Relaxed surfaces of Mo4Ti3C7 (R3m)

Miller indices refer to the conventional cell with roughly a = 3.0 Å, c = 55.0 Å. A slab's termination, or an adsorbate's site, needn't be the most stable one. Unless it was free, the lattice is the bulk crystal's, which may come from another functional.

A (01-12) slab (28 C, 16 Mo and 12 Ti atoms), relaxed in r2SCAN with the first 24 atoms held:
56
Lattice="2.9899 0 0 0 18.4529 0 0 0 26.8753" pbc="T T F"
Mo 0 4.772 11.268
Ti 1.495 15.483 11.407
Mo 0 7.558 11.529
Mo 0 10.346 11.791
Ti 1.495 2.149 11.888
C 0 14.141 12.148
Mo 0 17.95 12.506
C 0 3.336 12.867
Ti 1.495 12.791 12.888
C 0 6.025 13.119
C 1.495 16.587 13.245
C 0 8.763 13.376
C 1.495 0.719 13.488
C 0 11.444 13.628
Mo 1.495 4.529 13.846
Ti 0 15.241 13.985
Mo 1.495 7.316 14.107
Mo 1.495 10.104 14.369
Ti 0 1.907 14.466
C 1.495 13.899 14.726
Mo 1.495 17.708 15.084
C 1.495 3.094 15.445
Ti 0 12.549 15.466
C 1.495 5.783 15.697
Mo 0 18.426 7.51
C 1.495 17.043 8.017
C 1.495 1.238 8.273
Ti 0 15.739 8.853
Ti 0 2.36 9.339
C 1.495 14.398 9.506
Mo 1.495 18.193 9.915
C 1.495 3.548 10.231
Ti 0 13.087 10.336
C 0 16.82 10.632
C 1.495 6.195 10.84
C 0 0.967 10.883
C 1.495 11.727 10.981
C 1.495 9.015 11.114
C 1.495 8.542 15.921
C 0 16.337 15.867
C 0 0.477 16.097
C 1.495 11.229 16.229
Mo 0 4.287 16.401
Ti 1.495 14.952 16.524
Mo 0 7.085 16.627
Mo 0 9.877 16.928
Ti 1.495 1.691 16.982
C 0 13.659 17.368
Ti 1.495 12.311 18.007
C 0 2.819 18.057
C 0 5.55 18.205
C 0 8.292 18.452
Mo 1.495 4.044 18.794
C 0 10.987 18.846
Mo 1.495 6.855 19.033
Mo 1.495 9.651 19.327

A (10-11) slab (28 C, 16 Mo and 12 Ti atoms), relaxed in r2SCAN with the first 24 atoms held:
56
Lattice="2.9899 0 0 -1.4949 18.3923 0 0 0 27.3308" pbc="T T F"
C 1.495 3.954 11.419
Mo 1.495 0.103 11.6
C 0 14.674 11.78
Mo 0 10.867 11.959
Mo 0 8.069 12.09
Mo 0 5.273 12.221
C 0 1.45 12.401
C 1.495 17.249 12.523
Ti 1.495 13.441 12.702
Ti 1.495 2.764 13.203
Ti 0 16.02 13.445
C 0 12.211 13.624
C 0 9.521 13.75
C 0 6.774 13.879
C 0 4.076 14.006
Mo 0 0.224 14.187
C 1.495 14.795 14.366
Mo 1.495 10.988 14.545
Mo 1.495 8.191 14.677
Mo 1.495 5.395 14.808
C 1.495 1.572 14.988
C 0 17.371 15.109
Ti 0 13.563 15.288
Ti 0 2.885 15.79
C 1.495 17.27 7.508
Ti 0 15.897 8.291
C 1.495 14.604 9.091
Mo 1.495 18.32 9.066
C 1.495 1.39 9.699
C 0 17.105 9.958
Ti 0 13.398 10.12
Ti 0 2.597 10.636
C 1.495 12.134 10.949
Ti 1.495 15.899 10.867
C 1.495 9.464 11.474
C 1.495 6.638 11.6
Ti 1.495 16.08 16.061
C 1.495 12.35 16.231
C 1.495 9.645 16.303
C 1.495 6.875 16.435
C 1.495 4.167 16.612
Mo 1.495 0.509 16.695
C 0 14.912 17.017
Mo 0 11.107 17.113
Mo 0 8.295 17.197
Mo 0 5.488 17.373
C 0 1.591 17.614
Ti 1.495 13.649 17.848
Ti 1.495 3.005 18.33
C 0 9.744 18.839
C 0 12.471 18.857
C 0 6.995 18.978
C 0 4.251 19.232
Mo 1.495 11.207 19.518
Mo 1.495 8.4 19.613
Mo 1.495 5.579 19.767

A (01-15) slab (35 C, 20 Mo and 15 Ti atoms), relaxed in r2SCAN with the first 34 atoms held:
70
Lattice="2.9899 0 0 1.4949 18.872 0 0 0 29.4591" pbc="T T F"
C 1.495 14.442 11.798
Mo 1.495 7.867 12.026
C 1.495 0.775 12.134
Ti 2.99 13.008 12.347
C 1.495 16.97 12.391
C 1.495 3.405 12.751
C 1.495 11.577 12.898
Mo 2.99 1.824 13.267
C 1.495 6.081 13.38
Ti 2.99 10.139 13.447
Ti 2.99 18.013 13.523
Mo 1.495 15.301 13.773
Mo 2.99 4.548 13.907
C 1.495 8.703 13.996
C 2.99 13.85 14.318
Mo 2.99 7.275 14.547
C 2.99 0.183 14.654
Ti 1.495 12.415 14.868
C 2.99 16.377 14.912
C 2.99 2.813 15.272
C 2.99 10.985 15.419
Mo 1.495 1.232 15.787
C 2.99 5.489 15.901
Ti 1.495 9.547 15.967
Ti 1.495 17.421 16.044
Mo 2.99 14.709 16.293
Mo 1.495 3.956 16.427
C 2.99 8.111 16.517
C 1.495 13.258 16.839
Mo 1.495 6.682 17.068
C 2.99 18.463 17.175
Ti 2.99 11.823 17.389
C 1.495 15.785 17.433
C 1.495 2.221 17.793
C 1.495 17.86 7.475
Ti 1.495 0.195 8.493
Mo 1.495 16.55 8.81
C 2.99 15.007 9.144
C 2.99 1.319 9.498
Ti 1.495 13.658 9.835
C 2.99 17.58 9.917
C 2.99 12.2 10.308
C 2.99 3.859 10.536
Mo 1.495 2.396 10.711
Ti 1.495 10.8 10.95
Ti 1.495 18.616 11.022
C 2.99 6.622 11.198
Mo 2.99 15.897 11.288
Mo 1.495 5.119 11.438
C 2.99 9.35 11.41
C 1.495 10.405 17.985
Mo 2.99 0.644 18.29
C 1.495 4.929 18.394
Ti 2.99 8.968 18.482
Ti 2.99 16.862 18.562
Mo 1.495 13.971 18.718
Mo 2.99 3.389 18.9
C 1.495 7.551 19.065
C 2.99 12.751 19.424
Mo 2.99 6.117 19.579
C 1.495 17.848 19.732
Ti 1.495 11.184 19.899
C 2.99 1.656 20.249
C 2.99 9.828 20.541
Mo 1.495 0.095 20.633
C 2.99 4.338 20.871
Ti 1.495 8.378 20.972
Mo 1.495 2.838 21.247
C 2.99 6.965 21.63
Mo 1.495 5.575 21.919

A (01-18) slab (35 C, 20 Mo and 15 Ti atoms), relaxed in r2SCAN with the first 28 atoms held:
70
Lattice="2.9899 0 0 0 19.6267 0 0 0 27.7115" pbc="T T F"
Ti 1.495 10.23 11.645
C 0 3.229 11.78
C 0 8.741 12.007
Mo 1.495 1.64 12.105
C 0 14.154 12.198
C 1.495 16.842 12.286
Ti 1.495 7.244 12.367
C 0 5.75 12.727
Mo 1.495 4.262 13.09
C 1.495 19.371 13.236
Mo 0 12.322 13.353
Ti 1.495 15.043 13.454
Mo 0 17.736 13.544
C 1.495 10.813 13.708
Ti 0 9.319 14.069
C 1.495 2.318 14.204
C 1.495 7.83 14.431
Mo 0 0.73 14.529
C 1.495 13.243 14.621
C 0 15.931 14.71
Ti 0 6.333 14.791
C 1.495 4.839 15.151
Mo 0 3.351 15.514
C 0 18.46 15.66
Mo 1.495 11.411 15.777
Ti 0 14.132 15.878
Mo 1.495 16.826 15.968
C 0 9.902 16.132
C 0 15.664 7.432
Ti 1.495 16.706 8.5
Mo 0 14.184 8.594
C 1.495 1.3 8.687
C 1.495 12.618 8.727
Mo 0 19.614 8.83
Ti 0 11.194 9.221
C 1.495 9.685 9.513
C 1.495 4.028 9.692
Mo 0 2.59 9.755
C 1.495 15.079 9.805
C 0 17.739 9.754
Ti 0 8.236 9.974
C 1.495 6.731 10.247
Mo 0 5.229 10.669
C 0 0.61 10.844
Mo 1.495 13.218 10.961
Ti 0 15.99 11.022
Mo 1.495 18.605 11.115
C 0 11.712 11.252
Ti 1.495 8.37 16.459
C 0 1.426 16.609
C 0 6.908 16.889
Mo 1.495 19.455 16.934
C 1.495 14.994 17.115
Ti 1.495 5.418 17.209
C 0 12.309 17.157
C 0 3.944 17.607
Mo 1.495 2.453 17.933
Mo 0 10.341 18.085
C 1.495 17.566 18.149
Mo 0 15.839 18.328
Ti 1.495 13.306 18.367
C 1.495 9.043 18.614
Ti 0 7.436 18.888
C 1.495 0.544 18.989
Mo 0 18.634 19.213
C 1.495 6.015 19.355
C 0 14.35 19.451
Ti 0 4.526 19.604
C 1.495 3.047 20.087
Mo 0 1.633 20.19

A (0 1 -1 11) slab (35 C, 20 Mo and 15 Ti atoms), relaxed in r2SCAN with the first 28 atoms held:
70
Lattice="2.9899 0 0 1.4949 20.6801 0 0 0 26.9432" pbc="T T F"
Ti 2.99 3.849 11.309
C 1.495 16.979 11.293
Mo 2.99 15.32 11.407
C 1.495 2.323 11.492
Mo 2.99 0.803 11.678
C 1.495 10.731 11.951
C 2.99 13.391 12.353
C 1.495 19.422 12.556
Mo 2.99 17.806 12.692
Mo 1.495 8.776 12.884
C 2.99 7.236 13.059
Ti 1.495 5.711 13.242
Ti 2.99 11.467 13.303
C 2.99 4.189 13.428
Ti 1.495 2.661 13.609
C 2.99 15.79 13.594
Mo 1.495 14.131 13.708
C 2.99 1.134 13.792
Mo 2.99 20.294 13.978
C 2.99 9.542 14.251
C 1.495 12.202 14.654
C 2.99 18.233 14.856
Mo 1.495 16.618 14.993
Mo 2.99 7.588 15.184
C 1.495 6.047 15.359
Ti 2.99 4.522 15.543
Ti 1.495 10.278 15.603
C 1.495 3 15.728
C 1.495 12.799 7.405
C 2.99 9.6 8.315
Mo 1.495 11.186 8.377
Ti 1.495 8.145 8.635
Ti 2.99 13.705 8.575
C 2.99 6.548 8.731
Ti 1.495 5.105 9.023
C 2.99 3.388 9.12
Mo 1.495 16.546 9.246
C 2.99 17.918 9.293
Mo 1.495 2.048 9.518
C 2.99 11.934 9.684
C 1.495 14.595 9.954
C 2.99 20.659 10.265
Mo 1.495 19.031 10.404
Mo 2.99 9.944 10.605
C 1.495 8.415 10.716
Ti 2.99 6.905 10.919
Ti 1.495 12.703 10.998
C 1.495 5.378 11.071
Ti 2.99 1.474 15.9
C 1.495 14.6 15.865
Mo 2.99 12.965 15.963
C 2.99 20.635 16.126
Mo 1.495 19.116 16.275
C 1.495 8.331 16.677
C 2.99 11.022 16.926
C 1.495 17.103 17.091
Mo 2.99 15.445 17.229
Mo 1.495 6.265 17.359
C 2.99 4.904 17.732
Ti 1.495 3.271 17.795
Ti 2.99 9.221 17.98
C 2.99 1.793 18.1
Ti 1.495 0.282 18.176
Mo 1.495 11.757 18.224
C 2.99 13.491 18.249
Mo 2.99 17.934 18.481
C 1.495 19.407 18.469
C 1.495 10.163 19.187
C 2.99 15.946 19.261
Mo 1.495 14.496 19.449

A (10-14) slab (35 C, 20 Mo and 15 Ti atoms), relaxed in r2SCAN with the first 34 atoms held:
70
Lattice="2.9899 0 0 0 18.6936 0 0 0 29.211" pbc="T T F"
C 0 11.775 11.682
C 0 0.949 11.96
C 1.495 14.437 12.06
C 0 9.128 12.179
C 0 17.091 12.44
Ti 1.495 2.361 12.573
C 0 6.426 12.687
Mo 1.495 10.691 12.764
Ti 0 13.344 13.144
C 0 3.771 13.186
Mo 1.495 7.939 13.281
Ti 1.495 16.001 13.523
Mo 1.495 5.188 13.798
Mo 0 18.675 13.898
C 1.495 12.253 14.227
C 1.495 1.427 14.505
C 0 14.915 14.605
C 1.495 9.606 14.724
C 1.495 17.569 14.984
Ti 0 2.839 15.118
C 1.495 6.904 15.232
Mo 0 11.17 15.309
C 1.495 4.249 15.731
Ti 1.495 13.822 15.688
Mo 0 8.417 15.826
Ti 0 16.479 16.067
Mo 0 5.667 16.343
Mo 1.495 0.46 16.443
C 0 12.732 16.771
C 0 1.905 17.05
C 1.495 15.394 17.149
C 0 10.085 17.269
C 0 18.047 17.529
Ti 1.495 3.317 17.662
C 0 16.401 7.485
Ti 1.495 15.179 8.429
Mo 0 17.663 8.876
C 1.495 0.497 9.291
C 0 13.989 9.42
C 1.495 16.593 9.928
Ti 0 1.807 10.038
C 1.495 8.861 9.957
Mo 0 10.129 10.342
C 1.495 5.996 10.488
Ti 1.495 12.955 10.543
C 1.495 3.241 10.589
Mo 0 7.403 10.794
Ti 0 15.527 10.992
Mo 0 4.656 11.249
Mo 1.495 18.2 11.381
C 0 7.366 17.757
Mo 1.495 11.64 17.823
Ti 0 14.297 18.215
C 0 4.703 18.302
Mo 1.495 8.883 18.353
Ti 1.495 16.893 18.649
Mo 0 1.089 18.886
Mo 1.495 6.122 18.881
C 1.495 13.227 19.273
C 1.495 2.285 19.644
C 0 15.849 19.773
C 1.495 10.526 19.882
Ti 0 3.783 20.16
C 1.495 7.815 20.256
Mo 0 12.2 20.328
Mo 0 9.283 20.74
Ti 1.495 14.68 20.76
C 1.495 5.132 20.894
Mo 0 6.52 21.241
C 0 13.453 21.698

A (0 1 -1 14) slab (35 C, 20 Mo and 15 Ti atoms), relaxed in r2SCAN with the first 20 atoms held:
70
Lattice="2.9899 0 0 0 21.9895 0 0 0 24.9242" pbc="T T F"
Ti 1.495 7.532 10.995
Mo 1.495 13.9 11.051
C 0 15.521 11.084
C 1.495 5.519 11.737
Mo 0 10.139 11.677
C 1.495 11.801 11.737
C 0 8.121 12.416
Ti 1.495 0.391 12.496
C 0 1.927 12.474
Mo 1.495 3.477 12.46
Ti 1.495 19.308 12.542
C 0 20.847 12.521
Mo 1.495 16.24 12.59
C 0 17.771 12.564
Ti 0 6.109 13.158
Mo 0 12.478 13.215
C 1.495 14.098 13.248
Mo 1.495 8.716 13.84
C 0 4.096 13.9
C 0 10.378 13.9
C 1.495 8.057 7.393
Mo 0 12.93 7.516
C 1.495 14.273 7.734
C 0 4.798 8.002
C 0 1.707 8.098
C 0 11.054 8.077
Ti 1.495 0.24 8.243
Ti 1.495 3.322 8.166
Mo 1.495 6.396 8.238
C 0 20.506 8.18
Mo 1.495 19.131 8.46
Ti 0 8.954 8.647
Mo 0 15.326 8.93
C 1.495 16.971 8.976
C 0 6.946 9.62
Mo 1.495 11.498 9.55
C 0 13.19 9.628
C 1.495 9.531 10.201
C 1.495 0.307 10.312
Ti 0 1.839 10.302
C 1.495 3.35 10.268
Mo 0 4.87 10.322
C 1.495 19.232 10.433
Ti 0 20.781 10.411
Mo 0 17.638 10.472
C 1.495 6.718 14.58
Ti 0 20.903 14.624
C 1.495 0.484 14.662
Mo 0 2.078 14.657
Ti 0 17.861 14.708
C 1.495 19.391 14.727
Mo 0 14.818 14.756
C 1.495 16.339 14.771
Ti 1.495 4.751 15.308
Mo 1.495 11.068 15.316
C 0 12.732 15.358
Mo 0 7.268 15.965
C 1.495 8.973 16.099
C 1.495 2.679 16.175
Mo 1.495 0.478 16.66
C 0 5.318 16.739
Mo 1.495 13.398 16.834
Ti 1.495 16.44 16.849
Ti 1.495 19.454 16.79
C 0 17.945 16.936
C 0 21.072 16.891
C 0 14.863 16.975
Ti 0 3.414 17.308
Mo 0 9.87 17.398
C 1.495 11.336 17.396

A (0 1 -1 17) slab (42 C, 24 Mo and 18 Ti atoms), relaxed in r2SCAN with the first 31 atoms held:
84
Lattice="2.9899 0 0 1.4949 23.5121 0 0 0 26.5019" pbc="T T F"
Mo 2.99 18.65 11.013
C 1.495 3.493 11.059
C 1.495 23.279 11.396
Ti 1.495 21.207 11.951
Mo 1.495 7.835 12.317
C 2.99 9.362 12.432
C 1.495 19.134 12.504
Mo 2.99 4.031 12.593
Ti 1.495 10.895 12.552
C 2.99 12.429 12.673
C 1.495 5.642 12.775
Ti 1.495 13.957 12.789
Mo 1.495 0.228 12.87
C 2.99 15.489 12.907
Mo 1.495 17.034 13.037
C 2.99 1.877 13.082
C 2.99 21.663 13.42
Ti 2.99 19.591 13.974
Mo 2.99 6.219 14.341
C 1.495 7.746 14.456
C 2.99 17.518 14.527
Mo 1.495 2.415 14.616
Ti 2.99 9.279 14.575
C 1.495 10.813 14.696
C 2.99 4.026 14.798
Ti 2.99 12.342 14.812
C 1.495 13.873 14.931
Mo 1.495 22.124 14.893
C 1.495 0.262 15.105
Mo 2.99 15.418 15.06
C 1.495 20.047 15.443
C 2.99 2.867 7.497
Ti 2.99 0.932 8.069
C 2.99 12.496 8.298
C 1.495 22.29 8.42
Mo 1.495 11.111 8.457
Ti 1.495 14.198 8.537
C 2.99 15.692 8.534
Mo 1.495 3.447 8.7
Mo 2.99 7.244 8.687
C 2.99 18.808 8.738
C 1.495 8.735 8.819
Ti 1.495 17.281 8.751
Mo 1.495 20.369 9.049
C 2.99 5.189 9.096
C 1.495 1.361 9.363
Ti 2.99 22.791 9.923
Mo 2.99 9.424 10.328
C 1.495 11.003 10.437
C 2.99 20.755 10.495
Mo 1.495 5.603 10.576
Ti 2.99 12.549 10.561
C 1.495 14.08 10.598
Ti 2.99 15.608 10.746
C 2.99 7.262 10.766
C 1.495 17.129 10.833
Mo 2.99 1.837 10.855
Ti 1.495 17.991 16.082
Mo 1.495 4.589 16.381
C 2.99 6.104 16.529
Mo 2.99 0.822 16.58
Ti 1.495 7.631 16.603
C 1.495 15.881 16.622
C 1.495 2.457 16.78
C 2.99 9.146 16.761
Ti 1.495 10.668 16.8
C 2.99 12.183 16.93
Mo 2.99 20.583 16.878
Mo 1.495 13.772 17.092
C 1.495 22.25 17.056
C 2.99 18.454 17.578
Ti 2.99 16.11 18.017
Mo 2.99 2.959 18.318
C 1.495 4.42 18.587
Ti 2.99 6 18.604
Mo 2.99 22.862 18.574
C 2.99 0.798 18.713
C 2.99 14.182 18.657
C 1.495 7.52 18.831
Ti 2.99 9.02 18.823
Mo 2.99 12.091 18.907
Mo 1.495 19.261 18.859
C 1.495 10.68 19.048
C 2.99 20.741 18.995
